Relaxed structures: Fm-3m LiBr(100) on Cmc21 HfGeTe4(010)

3 cells of LiBr(100) on 1 of HfGeTe4(010), with [011] along [100]; the film is strained by +3.4% and −4.4% in the plane and +0.4% along its normal. The learned potential PET-MAD placed the film on the substrate, for up to three pairs of terminations. DFT then relaxed up to 6 Å on each side of the interface, with the rest of the substrate held and the rest of the film rigid, and the same atoms of each slab alone.

The interface (21 Br, 6 Ge, 6 Hf, 21 Li and 24 Te atoms), relaxed in r2SCAN+rVV10:
78
Lattice="3.9803 0 0 0 11.0356 0 0 0 56" pbc="T T F"
Te 0.003 10.693 6.718
Te 0.002 2.099 7.964
Te 1.984 8.017 8.306
Hf 1.988 0.031 8.845
Te 1.99 4.679 9.971
Ge 3.978 7.636 10.07
Ge 1.988 2.111 10.748
Te 3.98 10.209 10.853
Hf 0 5.528 11.973
Te 0 2.525 12.496
Te 1.99 7.589 12.804
Te 1.99 5.193 14.138
Te 1.99 10.711 14.755
Te 1.99 2.071 16.09
Te 0 8.043 16.398
Hf 0 0.01 16.921
Te 0 4.68 18.07
Ge 1.99 7.607 18.144
Ge 0 2.09 18.847
Te 1.99 10.198 18.921
Hf 1.99 5.528 20.07
Te 1.99 2.525 20.593
Te 0 7.589 20.901
Te 0 5.193 22.235
Te 0 10.711 22.853
Te 0 2.071 24.187
Te 1.99 8.043 24.495
Hf 1.99 0.007 25.016
Te 1.992 4.66 26.119
Ge 0 7.629 26.236
Ge 1.991 2.085 26.932
Te 0 10.198 27.024
Hf 0.002 5.536 28.104
Te 0.001 2.49 28.691
Te 1.992 7.59 29.04
Te 1.993 5.111 30.185
Br 0.022 10.616 32.793
Br 0.019 3.24 32.919
Br 0.017 6.972 32.97
Li 2.009 1.397 33.054
Li 2.013 5.132 33.137
Li 2.008 8.796 33.053
Li 0.021 3.254 35.6
Li 0.021 6.956 35.618
Li 0.022 10.618 35.559
Br 2.012 1.411 35.662
Br 2.011 5.097 35.703
Br 2.011 8.798 35.674
Li 2.011 1.423 38.39
Br 0.021 3.262 38.39
Li 2.011 5.102 38.39
Br 0.021 6.941 38.39
Li 2.011 8.78 38.39
Br 0.021 10.619 38.39
Br 2.011 1.423 41.121
Li 0.021 3.262 41.121
Br 2.011 5.102 41.121
Li 0.021 6.941 41.121
Br 2.011 8.78 41.121
Li 0.021 10.619 41.121
Li 2.011 1.423 43.853
Br 0.021 3.262 43.853
Li 2.011 5.102 43.853
Br 0.021 6.941 43.853
Li 2.011 8.78 43.853
Br 0.021 10.619 43.853
Br 2.015 1.421 46.54
Br 2.015 5.1 46.54
Br 2.015 8.778 46.54
Li 0.035 3.27 46.624
Li 0.035 6.948 46.624
Li 0.035 10.627 46.624
Li 2.011 1.424 49.103
Li 2.011 5.102 49.103
Li 2.011 8.781 49.103
Br 0.02 3.259 49.34
Br 0.02 6.937 49.34
Br 0.02 10.616 49.34

The strained slab of Fm-3m LiBr(100) alone (21 Br and 21 Li atoms), relaxed in r2SCAN+rVV10:
42
Lattice="3.9803 0 0 0 11.0356 0 0 0 30.24" pbc="T T F"
Br 0.026 3.253 6.902
Br 0.026 6.932 6.902
Br 0.026 10.61 6.902
Li 2.015 1.416 7.139
Li 2.015 5.095 7.139
Li 2.015 8.773 7.139
Li 0.022 3.259 9.618
Li 0.022 6.938 9.618
Li 0.022 10.616 9.618
Br 2.014 1.417 9.702
Br 2.014 5.096 9.702
Br 2.014 8.774 9.702
Li 2.014 1.418 12.388
Br 0.024 3.258 12.388
Li 2.014 5.097 12.388
Br 0.024 6.936 12.388
Li 2.014 8.775 12.388
Br 0.024 10.615 12.388
Br 2.014 1.418 15.12
Li 0.024 3.258 15.12
Br 2.014 5.097 15.12
Li 0.024 6.936 15.12
Br 2.014 8.775 15.12
Li 0.024 10.615 15.12
Li 2.014 1.418 17.851
Br 0.024 3.258 17.851
Li 2.014 5.097 17.851
Br 0.024 6.936 17.851
Li 2.014 8.775 17.851
Br 0.024 10.615 17.851
Br 2.017 1.416 20.538
Br 2.017 5.095 20.538
Br 2.017 8.773 20.538
Li 0.037 3.265 20.622
Li 0.037 6.944 20.622
Li 0.037 10.622 20.622
Li 2.013 1.419 23.102
Li 2.013 5.098 23.102
Li 2.013 8.776 23.102
Br 0.023 3.254 23.338
Br 0.023 6.932 23.338
Br 0.023 10.611 23.338
